Relaxed surfaces of GaTi4N3 (P63/mmc)

Miller indices refer to the conventional cell with roughly a = 3.0 Å, c = 23.2 Å. A slab's termination, or an adsorbate's site, needn't be the most stable one. Unless it was free, the lattice is the bulk crystal's, which may come from another functional.

A (0001) slab (2 Ga, 6 N and 8 Ti atoms), relaxed in RPBE with the first 8 atoms held:
16
Lattice="3.0207 0 0 -1.5103 2.616 0 0 0 35.8699" pbc="T T F"
Ti 0 0 6.115
N 1.51 0.872 7.232
Ti 0 1.744 8.461
N 0 0 9.731
Ti 1.51 0.872 11.002
N 0 1.744 12.222
Ti 0 0 13.362
Ga 1.51 0.872 15.577
Ti 0 0 17.794
N 0 1.744 18.927
Ti 1.51 0.872 20.15
N 0 0 21.424
Ti 0 1.744 22.685
N 1.51 0.872 23.904
Ti 0 0 25.051
Ga 0 1.744 27.297

A (0001) slab with H added as an adsorbate (8 Ga, 1 H, 24 N and 32 Ti atoms), relaxed in RPBE with the first 32 atoms held:
65
Lattice="6.0414 0 0 -3.0207 5.232 0 0 0 35.8699" pbc="T T F"
Ga 0 1.744 6.065
Ga 3.021 1.744 6.065
Ga -1.51 4.36 6.065
Ga 1.51 4.36 6.065
Ti 0 0 8.312
Ti 3.021 0 8.312
Ti -1.51 2.616 8.312
Ti 1.51 2.616 8.312
N 1.51 0.872 9.459
N 4.531 0.872 9.459
N 0 3.488 9.459
N 3.021 3.488 9.459
Ti 0 1.744 10.676
Ti 3.021 1.744 10.676
Ti -1.51 4.36 10.676
Ti 1.51 4.36 10.676
N 0 0 11.946
N 3.021 0 11.946
N -1.51 2.616 11.946
N 1.51 2.616 11.946
Ti 1.51 0.872 13.217
Ti 4.531 0.872 13.217
Ti 0 3.488 13.217
Ti 3.021 3.488 13.217
N 0 1.744 14.438
N 3.021 1.744 14.438
N -1.51 4.36 14.438
N 1.51 4.36 14.438
Ti 0 0 15.577
Ti 3.021 0 15.577
Ti -1.51 2.616 15.577
Ti 1.51 2.616 15.577
Ga 1.51 0.872 17.796
Ga 4.531 0.872 17.796
Ga 0 3.488 17.796
Ga 3.021 3.488 17.796
Ti 0 0 20.009
Ti 3.021 0 20.008
Ti -1.51 2.616 20.009
Ti 1.51 2.616 20.009
N 0 1.744 21.149
N 3.021 1.743 21.149
N -1.51 4.36 21.149
N 1.51 4.36 21.149
Ti 1.511 0.871 22.372
Ti 4.53 0.871 22.372
Ti 0 3.489 22.372
Ti 3.021 3.488 22.37
N 3.021 0 23.636
N 1.511 2.617 23.633
N 4.53 2.617 23.633
N 3.021 5.231 23.633
Ti 0 1.744 24.902
Ti 3.021 1.754 24.905
Ti -1.519 4.355 24.905
Ti 1.519 4.355 24.905
N 1.514 0.87 26.131
N 4.528 0.87 26.131
N 0 3.492 26.131
N 3.021 3.488 26.126
Ti 0 0.011 27.248
Ti 3.021 0 27.249
Ti -1.501 2.611 27.248
Ti 1.501 2.611 27.248
H 0 1.744 28.255

A (0001) slab with H added as an adsorbate (8 Ga, 1 H, 24 N and 32 Ti atoms), relaxed in RPBE with the first 32 atoms held:
65
Lattice="6.0414 0 0 -3.0207 5.232 0 0 0 35.8699" pbc="T T F"
Ga 0 1.744 6.065
Ga 3.021 1.744 6.065
Ga -1.51 4.36 6.065
Ga 1.51 4.36 6.065
Ti 0 0 8.312
Ti 3.021 0 8.312
Ti -1.51 2.616 8.312
Ti 1.51 2.616 8.312
N 1.51 0.872 9.459
N 4.531 0.872 9.459
N 0 3.488 9.459
N 3.021 3.488 9.459
Ti 0 1.744 10.676
Ti 3.021 1.744 10.676
Ti -1.51 4.36 10.676
Ti 1.51 4.36 10.676
N 0 0 11.946
N 3.021 0 11.946
N -1.51 2.616 11.946
N 1.51 2.616 11.946
Ti 1.51 0.872 13.217
Ti 4.531 0.872 13.217
Ti 0 3.488 13.217
Ti 3.021 3.488 13.217
N 0 1.744 14.438
N 3.021 1.744 14.438
N -1.51 4.36 14.438
N 1.51 4.36 14.438
Ti 0 0 15.577
Ti 3.021 0 15.577
Ti -1.51 2.616 15.577
Ti 1.51 2.616 15.577
Ga 1.511 0.872 17.797
Ga 4.531 0.872 17.797
Ga 0 3.489 17.797
Ga 3.021 3.488 17.797
Ti 0 0 20.011
Ti 3.021 0 20.012
Ti -1.511 2.616 20.011
Ti 1.511 2.616 20.011
N 0 1.744 21.153
N 3.021 1.745 21.152
N -1.512 4.359 21.152
N 1.512 4.359 21.152
Ti 1.51 0.872 22.374
Ti 4.532 0.872 22.374
Ti 0 3.487 22.374
Ti 3.021 3.488 22.378
N 0 0.001 23.639
N 3.021 0 23.63
N -1.509 2.615 23.639
N 1.509 2.615 23.639
Ti 0 1.744 24.913
Ti 3.021 1.725 24.907
Ti -1.494 4.369 24.907
Ti 1.494 4.369 24.907
N 3.021 3.488 26.068
N 1.511 0.872 26.155
N 4.53 0.872 26.155
N 0 3.489 26.155
Ti 3.021 0 27.249
Ti 1.539 2.633 27.268
Ti 4.502 2.633 27.268
Ti 3.021 5.199 27.268
H 3.021 3.488 28.422
